Relaxed structures from a DFT study of an adlayer of EtCp on Ru(10-15)

They can include metastable forms and reference structures, such as a clean host or a free molecule. Learned potentials proposed many of the starting structures, and made any amorphous part.

A slab (C14H18Ru100), relaxed in rev-vdW-DF2 with the first 50 atoms held:
132
Lattice="14.2115 0 0 -6.4626 11.9131 0 0 0 27.5" pbc="T T F"
Ru 7.378 0.919 6
Ru 6.086 3.301 6
Ru 4.793 5.684 6
Ru 3.501 8.067 6
Ru 2.208 10.449 6
Ru 0.273 0.148 6.134
Ru -1.02 2.53 6.134
Ru -2.312 4.913 6.134
Ru -3.605 7.296 6.134
Ru -4.897 9.678 6.134
Ru 4.793 1.058 6.803
Ru 3.501 3.441 6.803
Ru 2.208 5.824 6.803
Ru 0.916 8.206 6.803
Ru -0.377 10.589 6.803
Ru 11.899 0.287 6.937
Ru 10.607 2.67 6.937
Ru 9.314 5.053 6.937
Ru 8.022 7.435 6.937
Ru 6.729 9.818 6.937
Ru 2.208 1.198 7.607
Ru 0.916 3.581 7.607
Ru -0.377 5.963 7.607
Ru -1.669 8.346 7.607
Ru -2.962 10.729 7.607
Ru 9.314 0.427 7.741
Ru 8.022 2.81 7.741
Ru 6.729 5.192 7.741
Ru 5.437 7.575 7.741
Ru 4.144 9.957 7.741
Ru -0.377 1.338 8.41
Ru -1.669 3.72 8.41
Ru -2.962 6.103 8.41
Ru -4.254 8.485 8.41
Ru -5.547 10.868 8.41
Ru 6.729 0.567 8.544
Ru 5.437 2.949 8.544
Ru 4.144 5.332 8.544
Ru 2.852 7.714 8.544
Ru 1.559 10.097 8.544
Ru 11.25 1.477 9.214
Ru 9.957 3.86 9.214
Ru 8.665 6.242 9.214
Ru 7.372 8.625 9.214
Ru 6.08 11.008 9.214
Ru 4.144 0.706 9.348
Ru 2.852 3.089 9.348
Ru 1.559 5.471 9.348
Ru 0.267 7.854 9.348
Ru -1.026 10.237 9.348
Ru 8.673 1.619 10.011
Ru 7.375 4.002 10.004
Ru 6.087 6.388 10.013
Ru 4.795 8.765 10.014
Ru 3.499 11.154 10.015
Ru 1.564 0.847 10.113
Ru 0.278 3.233 10.128
Ru -1.014 5.615 10.12
Ru -2.307 7.999 10.118
Ru -3.6 10.382 10.128
Ru 6.08 1.759 10.796
Ru 4.789 4.138 10.797
Ru 3.496 6.524 10.796
Ru 2.199 8.904 10.798
Ru 0.911 11.288 10.797
Ru 11.879 3.359 10.949
Ru 10.593 5.746 10.937
Ru 13.166 0.965 10.967
Ru 9.293 8.126 10.951
Ru 7.989 10.511 10.966
Ru 2.182 4.268 11.646
Ru 0.894 6.654 11.648
Ru -0.397 9.037 11.648
Ru -1.696 11.417 11.645
Ru 10.577 1.126 11.72
Ru 3.477 1.888 11.654
Ru 9.286 3.491 11.715
Ru 7.994 5.881 11.714
Ru 6.71 8.252 11.721
Ru 5.396 10.636 11.706
Ru 0.889 2.047 12.316
Ru -0.406 4.385 12.328
Ru -1.682 6.801 12.31
Ru -3.009 9.188 12.328
Ru -4.263 11.546 12.316
Ru 7.968 1.236 12.474
Ru 6.683 3.624 12.48
Ru 5.378 6.008 12.474
Ru 4.084 8.383 12.477
Ru 2.789 10.768 12.478
Ru 12.616 2.243 13.106
Ru 11.295 4.603 13.137
Ru 10.022 6.969 13.144
Ru 8.759 9.353 13.106
Ru 5.484 1.43 13.236
Ru 4.188 3.816 13.237
Ru 2.898 6.191 13.235
Ru 1.611 8.581 13.24
Ru 0.308 10.966 13.236
Ru 7.387 11.717 13.247
H 7.847 4.139 14.538
H 6.065 9.496 14.88
H 4.812 11.875 14.891
C 6.548 10.464 15.001
C 5.884 11.726 15.008
C -2.406 5.528 15.111
C -3.037 6.859 15.104
H 2.545 0.338 15.237
C 13.33 0.836 15.223
H 6.875 6.346 15.227
C 7.949 10.694 15.213
C 0.416 0.206 15.318
H 1.721 1.895 15.273
C 10.752 4.555 15.265
C 9.493 5.259 15.301
C 9.758 6.672 15.295
H -2.493 7.775 15.332
H -1.361 5.373 15.377
H 8.712 9.937 15.445
H 13.138 1.893 15.456
C 8.165 4.617 15.502
H 10.865 3.531 15.623
C 1.699 0.877 15.699
H 9.056 7.418 15.666
C 7.059 5.554 15.972
H 6.116 5.001 16.093
H 8.286 3.762 16.191
H 7.308 6.027 16.935
C 1.88 0.934 17.223
H 2.829 1.429 17.476
H 1.063 1.495 17.7
H -4.567 11.837 17.658

A slab (C21H27Ru100), relaxed in rev-vdW-DF2 with the first 50 atoms held:
148
Lattice="14.2115 0 0 -6.4626 11.9131 0 0 0 27.5" pbc="T T F"
Ru 7.378 0.919 6
Ru 6.086 3.301 6
Ru 4.793 5.684 6
Ru 3.501 8.067 6
Ru 2.208 10.449 6
Ru 0.273 0.148 6.134
Ru -1.02 2.53 6.134
Ru -2.312 4.913 6.134
Ru -3.605 7.296 6.134
Ru -4.897 9.678 6.134
Ru 4.793 1.058 6.803
Ru 3.501 3.441 6.803
Ru 2.208 5.824 6.803
Ru 0.916 8.206 6.803
Ru -0.377 10.589 6.803
Ru 11.899 0.287 6.937
Ru 10.607 2.67 6.937
Ru 9.314 5.053 6.937
Ru 8.022 7.435 6.937
Ru 6.729 9.818 6.937
Ru 2.208 1.198 7.607
Ru 0.916 3.581 7.607
Ru -0.377 5.963 7.607
Ru -1.669 8.346 7.607
Ru -2.962 10.729 7.607
Ru 9.314 0.427 7.741
Ru 8.022 2.81 7.741
Ru 6.729 5.192 7.741
Ru 5.437 7.575 7.741
Ru 4.144 9.957 7.741
Ru -0.377 1.338 8.41
Ru -1.669 3.72 8.41
Ru -2.962 6.103 8.41
Ru -4.254 8.485 8.41
Ru -5.547 10.868 8.41
Ru 6.729 0.567 8.544
Ru 5.437 2.949 8.544
Ru 4.144 5.332 8.544
Ru 2.852 7.714 8.544
Ru 1.559 10.097 8.544
Ru 11.25 1.477 9.214
Ru 9.957 3.86 9.214
Ru 8.665 6.242 9.214
Ru 7.372 8.625 9.214
Ru 6.08 11.008 9.214
Ru 4.144 0.706 9.348
Ru 2.852 3.089 9.348
Ru 1.559 5.471 9.348
Ru 0.267 7.854 9.348
Ru -1.026 10.237 9.348
Ru 8.671 1.621 10.01
Ru 7.378 4.007 10
Ru 6.09 6.386 10.012
Ru 4.792 8.766 10.014
Ru 3.497 11.149 10.03
Ru 1.576 0.847 10.115
Ru 0.275 3.241 10.126
Ru -1.015 5.61 10.13
Ru -2.315 7.996 10.112
Ru -3.602 10.382 10.126
Ru 6.085 1.76 10.79
Ru 4.79 4.141 10.79
Ru 3.507 6.528 10.787
Ru 2.204 8.898 10.775
Ru 0.912 11.291 10.786
Ru 13.192 0.988 10.935
Ru 10.593 5.75 10.941
Ru 9.297 8.123 10.947
Ru 11.882 3.358 10.966
Ru 7.994 10.518 10.952
Ru 0.887 6.653 11.634
Ru -0.432 9.023 11.607
Ru -1.701 11.417 11.633
Ru 10.586 1.128 11.71
Ru 3.488 1.889 11.651
Ru 9.292 3.49 11.715
Ru 2.185 4.273 11.651
Ru 7.994 5.884 11.716
Ru 6.703 8.267 11.738
Ru 5.421 10.65 11.716
Ru 0.934 2.044 12.296
Ru -0.41 4.411 12.335
Ru -1.683 6.802 12.313
Ru -3.009 9.189 12.323
Ru -4.283 11.528 12.331
Ru 7.969 1.279 12.455
Ru 6.688 3.625 12.476
Ru 5.392 6.009 12.467
Ru 4.124 8.374 12.461
Ru 2.817 10.77 12.564
Ru 12.637 2.176 13.148
Ru 11.285 4.628 13.149
Ru 10.009 6.983 13.149
Ru 8.712 9.351 13.085
Ru 7.412 11.753 13.146
Ru 5.467 1.45 13.222
Ru 4.204 3.819 13.228
Ru 2.895 6.166 13.231
Ru 1.516 8.522 13.242
Ru 0.245 10.964 13.248
H 7.815 4.246 14.614
H 2.261 1.993 14.743
C 3.178 9.967 14.799
C 2.703 11.317 14.75
H 9.801 0.278 14.865
H 4.231 9.693 14.897
C 12.189 1.317 15.113
C -2.438 5.62 15.094
H 6.848 6.509 15.133
C -3.041 6.967 15.088
C 1.269 11.311 15.101
C 6.308 11.881 15.1
C 2.087 9.063 15.205
C -0.027 0.1 15.339
C -0.937 2.246 15.309
C 10.696 4.673 15.257
C 9.454 5.415 15.317
H 3.193 6.249 15.316
C 9.756 6.815 15.318
H -2.474 7.876 15.286
C 0.89 9.919 15.253
H 5.735 10.974 15.275
C 0.286 1.498 15.402
H 11.151 1.525 15.373
H 1.234 4.183 15.386
H -1.396 5.454 15.373
C 8.118 4.794 15.542
H 7.263 0.219 15.647
H -1.028 3.277 15.639
C 1.643 2.063 15.668
H 10.784 3.661 15.653
H 9.073 7.594 15.658
H -5.814 11.23 15.682
H 4.357 7.519 15.803
H -0.019 9.592 15.762
C 7.007 5.761 15.929
H 6.06 5.218 16.058
C 3.417 7.028 16.091
C 1.65 3.51 16.155
H 8.23 3.997 16.301
C 2.265 8.005 16.279
H 2.159 1.402 16.388
H 2.682 3.838 16.351
H 1.318 7.449 16.386
H 7.235 6.291 16.868
H 3.599 6.449 17.009
H 1.069 3.631 17.082
H 2.414 8.537 17.241

A slab (C21H27Ru100), relaxed in rev-vdW-DF2 with the first 50 atoms held:
148
Lattice="14.2115 0 0 -6.4626 11.9131 0 0 0 27.5" pbc="T T F"
Ru 7.378 0.919 6
Ru 6.086 3.301 6
Ru 4.793 5.684 6
Ru 3.501 8.067 6
Ru 2.208 10.449 6
Ru 0.273 0.148 6.134
Ru -1.02 2.53 6.134
Ru -2.312 4.913 6.134
Ru -3.605 7.296 6.134
Ru -4.897 9.678 6.134
Ru 4.793 1.058 6.803
Ru 3.501 3.441 6.803
Ru 2.208 5.824 6.803
Ru 0.916 8.206 6.803
Ru -0.377 10.589 6.803
Ru 11.899 0.287 6.937
Ru 10.607 2.67 6.937
Ru 9.314 5.053 6.937
Ru 8.022 7.435 6.937
Ru 6.729 9.818 6.937
Ru 2.208 1.198 7.607
Ru 0.916 3.581 7.607
Ru -0.377 5.963 7.607
Ru -1.669 8.346 7.607
Ru -2.962 10.729 7.607
Ru 9.314 0.427 7.741
Ru 8.022 2.81 7.741
Ru 6.729 5.192 7.741
Ru 5.437 7.575 7.741
Ru 4.144 9.957 7.741
Ru -0.377 1.338 8.41
Ru -1.669 3.72 8.41
Ru -2.962 6.103 8.41
Ru -4.254 8.485 8.41
Ru -5.547 10.868 8.41
Ru 6.729 0.567 8.544
Ru 5.437 2.949 8.544
Ru 4.144 5.332 8.544
Ru 2.852 7.714 8.544
Ru 1.559 10.097 8.544
Ru 11.25 1.477 9.214
Ru 9.957 3.86 9.214
Ru 8.665 6.242 9.214
Ru 7.372 8.625 9.214
Ru 6.08 11.008 9.214
Ru 4.144 0.706 9.348
Ru 2.852 3.089 9.348
Ru 1.559 5.471 9.348
Ru 0.267 7.854 9.348
Ru -1.026 10.237 9.348
Ru 8.672 1.624 10.013
Ru 7.375 4 10.025
Ru 6.085 6.387 10.013
Ru 4.792 8.772 10.005
Ru 3.503 11.15 10.001
Ru 1.564 0.841 10.128
Ru 0.276 3.233 10.114
Ru -1.009 5.615 10.128
Ru -2.302 7.997 10.116
Ru -3.604 10.385 10.127
Ru 6.083 1.761 10.79
Ru 4.783 4.15 10.768
Ru 3.497 6.529 10.792
Ru 2.21 8.909 10.792
Ru 0.911 11.287 10.793
Ru 13.177 0.983 10.942
Ru 11.881 3.356 10.947
Ru 9.317 8.13 10.932
Ru 10.584 5.75 10.954
Ru 8.005 10.505 10.961
Ru 3.452 1.863 11.608
Ru 2.18 4.271 11.634
Ru 0.898 6.649 11.649
Ru -1.697 11.416 11.64
Ru 10.576 1.118 11.717
Ru 9.303 3.502 11.722
Ru 8.008 5.889 11.711
Ru 6.699 8.262 11.718
Ru -0.392 9.041 11.652
Ru 5.418 10.638 11.712
Ru 0.901 2.037 12.313
Ru -0.422 4.415 12.328
Ru -1.685 6.767 12.326
Ru -2.953 9.193 12.303
Ru -4.291 11.549 12.336
Ru 7.997 1.22 12.459
Ru 6.687 3.64 12.545
Ru 5.38 6.043 12.467
Ru 4.1 8.389 12.47
Ru 2.808 10.777 12.477
Ru 11.31 4.584 13.087
Ru 10.008 6.974 13.147
Ru 8.731 9.295 13.138
Ru 7.411 11.763 13.149
Ru 12.598 2.208 13.152
Ru 4.094 3.773 13.225
Ru 2.877 6.225 13.227
Ru 1.613 8.586 13.231
Ru 0.324 10.947 13.228
Ru 5.453 1.396 13.265
H 4.005 11.219 14.578
C 7.074 3.386 14.733
C 6.147 4.482 14.764
H 6.433 5.534 14.842
H -2.022 9.759 14.802
H 8.15 3.501 14.869
C 0.156 0.817 15.108
C -0.501 2.139 15.109
C 6.326 2.165 15.104
C 8.853 6.959 15.065
H -1.049 7.429 15.091
C 8.253 8.3 15.062
H 9.407 1.481 15.176
C 4.824 4.018 15.195
H 8.295 6.038 15.209
H 7.192 8.475 15.25
C 12.061 0.509 15.322
C 12.299 1.924 15.309
C 4.944 2.558 15.288
H 0.023 3.063 15.345
H 2.003 4.311 15.331
C -4.887 9.245 15.272
C 6.868 11.739 15.271
H 1.206 0.685 15.371
C 10.255 7.102 15.354
C -3.649 8.494 15.377
C 4.295 11.737 15.529
H 6.791 1.339 15.642
H 6.995 10.723 15.642
H 11.582 2.668 15.656
H 3.938 5.893 15.717
H -3.278 6.314 15.678
C -2.315 9.108 15.657
H -4.979 10.257 15.665
H 4.204 1.941 15.799
C -1.194 8.115 15.943
C 9.612 0.73 15.958
H 8.697 0.135 16.096
C 3.96 4.856 16.114
H -0.241 8.643 16.1
H 4.44 10.911 16.248
C 2.531 4.344 16.3
H -2.439 9.811 16.504
H 2.515 3.33 16.729
H -1.405 7.511 16.84
H 9.832 1.255 16.901
H 1.966 5.003 16.975
H 4.459 4.922 17.102

A slab (C21H27Ru100), relaxed in rev-vdW-DF2 with the first 50 atoms held:
148
Lattice="14.2115 0 0 -6.4626 11.9131 0 0 0 27.5" pbc="T T F"
Ru 7.378 0.919 6
Ru 6.086 3.301 6
Ru 4.793 5.684 6
Ru 3.501 8.067 6
Ru 2.208 10.449 6
Ru 0.273 0.148 6.134
Ru -1.02 2.53 6.134
Ru -2.312 4.913 6.134
Ru -3.605 7.296 6.134
Ru -4.897 9.678 6.134
Ru 4.793 1.058 6.803
Ru 3.501 3.441 6.803
Ru 2.208 5.824 6.803
Ru 0.916 8.206 6.803
Ru -0.377 10.589 6.803
Ru 11.899 0.287 6.937
Ru 10.607 2.67 6.937
Ru 9.314 5.053 6.937
Ru 8.022 7.435 6.937
Ru 6.729 9.818 6.937
Ru 2.208 1.198 7.607
Ru 0.916 3.581 7.607
Ru -0.377 5.963 7.607
Ru -1.669 8.346 7.607
Ru -2.962 10.729 7.607
Ru 9.314 0.427 7.741
Ru 8.022 2.81 7.741
Ru 6.729 5.192 7.741
Ru 5.437 7.575 7.741
Ru 4.144 9.957 7.741
Ru -0.377 1.338 8.41
Ru -1.669 3.72 8.41
Ru -2.962 6.103 8.41
Ru -4.254 8.485 8.41
Ru -5.547 10.868 8.41
Ru 6.729 0.567 8.544
Ru 5.437 2.949 8.544
Ru 4.144 5.332 8.544
Ru 2.852 7.714 8.544
Ru 1.559 10.097 8.544
Ru 11.25 1.477 9.214
Ru 9.957 3.86 9.214
Ru 8.665 6.242 9.214
Ru 7.372 8.625 9.214
Ru 6.08 11.008 9.214
Ru 4.144 0.706 9.348
Ru 2.852 3.089 9.348
Ru 1.559 5.471 9.348
Ru 0.267 7.854 9.348
Ru -1.026 10.237 9.348
Ru 8.669 1.619 10.009
Ru 7.377 4.007 10.003
Ru 6.091 6.387 10.008
Ru 4.795 8.768 10.012
Ru 3.498 11.15 10.028
Ru 1.576 0.848 10.115
Ru 0.275 3.243 10.127
Ru -1.016 5.609 10.129
Ru -2.314 7.994 10.112
Ru -3.6 10.382 10.127
Ru 6.087 1.765 10.792
Ru 4.791 4.142 10.793
Ru 3.498 6.527 10.79
Ru 2.203 8.907 10.789
Ru 0.906 11.297 10.772
Ru 13.196 0.982 10.936
Ru 10.594 5.749 10.939
Ru 9.298 8.12 10.946
Ru 11.884 3.353 10.967
Ru 7.997 10.514 10.951
Ru 0.887 6.649 11.637
Ru -0.429 9.016 11.604
Ru -1.696 11.416 11.631
Ru 10.595 1.127 11.709
Ru 3.487 1.884 11.651
Ru 9.29 3.486 11.714
Ru 2.188 4.278 11.651
Ru 7.997 5.883 11.714
Ru 6.707 8.266 11.737
Ru 5.421 10.646 11.714
Ru 0.932 2.053 12.296
Ru -0.414 4.409 12.337
Ru -1.684 6.8 12.313
Ru -3.007 9.184 12.324
Ru -4.281 11.526 12.331
Ru 7.975 1.277 12.46
Ru 6.686 3.628 12.477
Ru 5.386 6.014 12.472
Ru 4.12 8.365 12.46
Ru 2.81 10.79 12.556
Ru 11.275 4.62 13.146
Ru 8.716 9.345 13.085
Ru 7.44 11.76 13.14
Ru 5.463 1.454 13.226
Ru 12.624 2.162 13.159
Ru 4.2 3.825 13.231
Ru 2.905 6.177 13.224
Ru 10.01 6.979 13.151
Ru 0.222 10.929 13.231
Ru 1.563 8.542 13.253
H 7.734 4.295 14.584
C 3.19 10.426 14.748
H 2.162 2.363 14.761
C 2.354 11.589 14.769
H 9.184 0.702 14.853
H 4.269 10.449 14.872
C 12.209 1.104 15.119
C -2.483 5.564 15.111
H 6.822 6.578 15.13
C -3.054 6.924 15.105
C 2.361 9.261 15.116
C 6.531 11.775 15.13
H 0.797 4.438 15.16
C 10.624 4.643 15.243
C 0.991 11.219 15.184
C 0.163 0.233 15.307
H 11.14 1.138 15.318
C -1.089 2.197 15.336
C 9.4 5.416 15.301
C 9.738 6.808 15.318
H -2.468 7.82 15.311
C 1.005 9.756 15.281
C 0.24 1.664 15.391
H -1.452 5.372 15.41
H 6.127 10.793 15.373
H -1.822 11.54 15.409
C 8.051 4.826 15.519
H 6.617 1.225 15.626
H 10.675 3.618 15.613
H -5.487 11.486 15.611
C 1.493 2.437 15.65
H -1.348 3.189 15.695
H 9.073 7.6 15.661
H 2.766 8.418 15.68
H 0.218 9.191 15.78
C 6.964 5.817 15.917
C 1.283 3.907 15.997
H 6.002 5.3 16.043
C 6.635 0.211 16.082
H 2.25 4.401 16.174
H 8.142 4.017 16.268
C -1.257 11.653 16.351
H 2.053 1.919 16.451
H 0.663 4.029 16.899
H 7.209 6.33 16.86
H -1.272 10.683 16.871
H 7.169 0.326 17.047
H 4.673 0.466 16.983

A slab (C21H27Ru100), relaxed in rev-vdW-DF2 with the first 50 atoms held:
148
Lattice="14.2115 0 0 -6.4626 11.9131 0 0 0 27.5" pbc="T T F"
Ru 7.378 0.919 6
Ru 6.086 3.301 6
Ru 4.793 5.684 6
Ru 3.501 8.067 6
Ru 2.208 10.449 6
Ru 0.273 0.148 6.134
Ru -1.02 2.53 6.134
Ru -2.312 4.913 6.134
Ru -3.605 7.296 6.134
Ru -4.897 9.678 6.134
Ru 4.793 1.058 6.803
Ru 3.501 3.441 6.803
Ru 2.208 5.824 6.803
Ru 0.916 8.206 6.803
Ru -0.377 10.589 6.803
Ru 11.899 0.287 6.937
Ru 10.607 2.67 6.937
Ru 9.314 5.053 6.937
Ru 8.022 7.435 6.937
Ru 6.729 9.818 6.937
Ru 2.208 1.198 7.607
Ru 0.916 3.581 7.607
Ru -0.377 5.963 7.607
Ru -1.669 8.346 7.607
Ru -2.962 10.729 7.607
Ru 9.314 0.427 7.741
Ru 8.022 2.81 7.741
Ru 6.729 5.192 7.741
Ru 5.437 7.575 7.741
Ru 4.144 9.957 7.741
Ru -0.377 1.338 8.41
Ru -1.669 3.72 8.41
Ru -2.962 6.103 8.41
Ru -4.254 8.485 8.41
Ru -5.547 10.868 8.41
Ru 6.729 0.567 8.544
Ru 5.437 2.949 8.544
Ru 4.144 5.332 8.544
Ru 2.852 7.714 8.544
Ru 1.559 10.097 8.544
Ru 11.25 1.477 9.214
Ru 9.957 3.86 9.214
Ru 8.665 6.242 9.214
Ru 7.372 8.625 9.214
Ru 6.08 11.008 9.214
Ru 4.144 0.706 9.348
Ru 2.852 3.089 9.348
Ru 1.559 5.471 9.348
Ru 0.267 7.854 9.348
Ru -1.026 10.237 9.348
Ru 8.672 1.623 10.011
Ru 7.376 4.001 10.025
Ru 6.085 6.387 10.013
Ru 4.793 8.772 10.006
Ru 3.503 11.149 10.001
Ru 1.564 0.841 10.129
Ru 0.277 3.233 10.115
Ru -1.009 5.615 10.128
Ru -2.302 7.997 10.116
Ru -3.605 10.385 10.127
Ru 6.083 1.761 10.789
Ru 4.783 4.149 10.768
Ru 3.497 6.528 10.792
Ru 2.21 8.909 10.793
Ru 0.91 11.287 10.791
Ru 13.177 0.984 10.943
Ru 11.881 3.357 10.945
Ru 9.316 8.131 10.933
Ru 10.583 5.751 10.954
Ru 8.004 10.505 10.962
Ru 3.453 1.864 11.61
Ru 2.18 4.269 11.636
Ru 0.899 6.649 11.65
Ru -1.698 11.415 11.641
Ru 10.576 1.119 11.715
Ru 9.304 3.501 11.72
Ru 8.008 5.889 11.711
Ru 6.699 8.261 11.719
Ru -0.391 9.04 11.651
Ru 5.418 10.639 11.712
Ru 0.902 2.035 12.314
Ru -0.423 4.412 12.329
Ru -1.683 6.767 12.325
Ru -2.954 9.192 12.304
Ru -4.292 11.549 12.337
Ru 7.997 1.22 12.456
Ru 6.69 3.637 12.543
Ru 5.378 6.041 12.468
Ru 4.1 8.388 12.471
Ru 2.806 10.781 12.476
Ru 12.597 2.207 13.148
Ru 11.31 4.584 13.086
Ru 10.01 6.973 13.148
Ru 8.732 9.294 13.139
Ru 4.101 3.767 13.227
Ru 2.88 6.223 13.228
Ru 1.614 8.584 13.231
Ru 0.324 10.944 13.226
Ru 7.406 11.761 13.156
Ru 5.459 1.389 13.267
H 3.75 11.634 14.548
C 7.108 3.372 14.723
H 8.184 3.503 14.848
C 6.159 4.449 14.768
H -1.989 9.718 14.808
H 6.422 5.506 14.851
C 0.142 0.84 15.12
C -0.564 2.135 15.121
C 6.388 2.136 15.096
C 8.845 6.959 15.066
H -1.045 7.369 15.065
C 8.264 8.308 15.066
C 4.847 3.956 15.202
H 8.272 6.046 15.204
C 12.065 0.432 15.326
C 12.242 1.859 15.292
C 5.001 2.498 15.296
H 2.025 4.224 15.338
H 7.209 8.496 15.271
C -4.858 9.237 15.264
H 4.948 9.58 15.299
C 6.897 11.721 15.293
H 1.198 0.746 15.376
H -0.079 3.076 15.377
C 10.248 7.078 15.354
C -3.632 8.465 15.366
C 4.305 11.644 15.524
H 6.879 1.307 15.609
H 11.485 2.565 15.638
H -3.298 6.279 15.679
C -2.289 9.059 15.652
H -4.93 10.25 15.658
H 7.077 10.712 15.655
H 4.279 1.866 15.814
H 3.946 5.812 15.763
C -1.18 8.049 15.925
C 4.416 10.21 16.031
C 3.975 4.768 16.138
H -0.22 8.563 16.084
H 10.129 0.343 16.187
H 3.415 9.774 16.159
C 2.55 4.239 16.309
H -2.404 9.749 16.51
H 2.542 3.215 16.715
H -1.395 7.438 16.816
H 1.978 4.877 16.998
H 4.946 10.158 16.996
H 4.471 4.814 17.129

A slab (C28H36Ru100), relaxed in rev-vdW-DF2 with the first 50 atoms held:
164
Lattice="14.2115 0 0 -6.4626 11.9131 0 0 0 27.5" pbc="T T F"
Ru 7.378 0.919 6
Ru 6.086 3.301 6
Ru 4.793 5.684 6
Ru 3.501 8.067 6
Ru 2.208 10.449 6
Ru 0.273 0.148 6.134
Ru -1.02 2.53 6.134
Ru -2.312 4.913 6.134
Ru -3.605 7.296 6.134
Ru -4.897 9.678 6.134
Ru 4.793 1.058 6.803
Ru 3.501 3.441 6.803
Ru 2.208 5.824 6.803
Ru 0.916 8.206 6.803
Ru -0.377 10.589 6.803
Ru 11.899 0.287 6.937
Ru 10.607 2.67 6.937
Ru 9.314 5.053 6.937
Ru 8.022 7.435 6.937
Ru 6.729 9.818 6.937
Ru 2.208 1.198 7.607
Ru 0.916 3.581 7.607
Ru -0.377 5.963 7.607
Ru -1.669 8.346 7.607
Ru -2.962 10.729 7.607
Ru 9.314 0.427 7.741
Ru 8.022 2.81 7.741
Ru 6.729 5.192 7.741
Ru 5.437 7.575 7.741
Ru 4.144 9.957 7.741
Ru -0.377 1.338 8.41
Ru -1.669 3.72 8.41
Ru -2.962 6.103 8.41
Ru -4.254 8.485 8.41
Ru -5.547 10.868 8.41
Ru 6.729 0.567 8.544
Ru 5.437 2.949 8.544
Ru 4.144 5.332 8.544
Ru 2.852 7.714 8.544
Ru 1.559 10.097 8.544
Ru 11.25 1.477 9.214
Ru 9.957 3.86 9.214
Ru 8.665 6.242 9.214
Ru 7.372 8.625 9.214
Ru 6.08 11.008 9.214
Ru 4.144 0.706 9.348
Ru 2.852 3.089 9.348
Ru 1.559 5.471 9.348
Ru 0.267 7.854 9.348
Ru -1.026 10.237 9.348
Ru 8.671 1.618 10.016
Ru 7.376 4.008 10.01
Ru 6.08 6.381 10.032
Ru 4.795 8.765 10.01
Ru 3.497 11.149 10.016
Ru 1.562 0.855 10.133
Ru 0.269 3.224 10.127
Ru -1.02 5.616 10.114
Ru -2.305 8 10.127
Ru -3.599 10.385 10.117
Ru 6.083 1.755 10.776
Ru 4.794 4.146 10.781
Ru 3.5 6.524 10.771
Ru 2.205 8.912 10.776
Ru 0.9 11.28 10.811
Ru 11.894 3.369 10.934
Ru 9.295 8.13 10.949
Ru 8.031 10.51 10.929
Ru 13.176 0.972 10.969
Ru 10.596 5.736 10.954
Ru 3.47 1.88 11.637
Ru 2.156 4.248 11.602
Ru 0.88 6.65 11.63
Ru -0.398 9.045 11.62
Ru -1.68 11.412 11.645
Ru 10.576 1.1 11.713
Ru 9.287 3.506 11.713
Ru 8.015 5.888 11.708
Ru 6.711 8.268 11.711
Ru 5.418 10.642 11.716
Ru 0.87 2.024 12.348
Ru -0.382 4.428 12.309
Ru -1.711 6.808 12.326
Ru -2.994 9.155 12.324
Ru -4.252 11.575 12.309
Ru 7.981 1.27 12.459
Ru 6.7 3.59 12.456
Ru 4.079 8.422 12.459
Ru 2.847 10.774 12.459
Ru 5.421 6.02 12.594
Ru 12.56 2.265 13.133
Ru 10.023 6.98 13.089
Ru 8.705 9.367 13.138
Ru 5.462 1.454 13.206
Ru 4.145 3.768 13.241
Ru 11.305 4.602 13.164
Ru 2.816 6.173 13.221
Ru 1.599 8.523 13.211
Ru 7.41 11.681 13.158
Ru 0.351 10.995 13.456
H 7.902 6.194 14.733
H 3.035 0.153 14.838
H 9.394 2.99 14.79
C 5.853 5.529 14.813
C 5.103 6.75 14.777
C 10.44 3.256 14.91
H 7.707 4.455 14.89
H 5.543 7.739 14.901
C 11.53 2.283 15.021
H -1.822 9.668 14.959
C 6.779 10.479 15.026
C 4.9 4.432 15.121
H -0.151 5.762 15.124
C 3.697 6.481 15.117
C 7.667 9.313 15.056
C -0.862 10.152 15.127
H 5.691 10.417 15.063
H 1.603 2.143 15.188
C -1.478 3.059 15.225
C 3.575 5.032 15.236
C 7.295 5.42 15.242
H 0.557 8.393 15.236
C 0.422 9.487 15.165
H 11.37 1.242 15.312
C -1.86 4.473 15.335
C 10.921 4.549 15.296
H 7.336 8.299 15.267
C -5.213 9.8 15.311
C -5.282 11.236 15.437
C -0.642 11.543 15.397
C 7.561 11.638 15.366
H 7.434 1.963 15.53
H -2.126 7.292 15.474
C 1.412 10.491 15.464
H 5.047 0.382 15.568
H 10.312 5.393 15.617
H 2.477 10.314 15.607
C 0.768 11.754 15.599
C 2.365 0.183 15.726
H 13.641 0.673 15.732
H -0.546 2.703 15.664
H 5.215 3.581 15.734
H 2.733 4.545 15.727
H 3.11 7.182 15.718
H -4.372 9.213 15.679
H 8.944 1.079 15.79
C -0.928 5.522 15.876
C 7.878 1.105 16.066
C 2.063 1.638 16.056
H 2.992 2.179 16.292
C -1.632 6.798 16.33
H -3.522 11.62 16.543
H -0.387 5.074 16.732
C 7.438 5.531 16.767
H -0.92 7.51 16.771
H 1.388 1.729 16.922
H 8.489 5.417 17.076
H 7.08 6.509 17.125
H -2.398 6.582 17.091
H 6.851 4.753 17.28
C 7.732 1.3 17.582
H 6.671 1.367 17.872
H 8.231 2.227 17.899
H 8.18 0.461 18.137
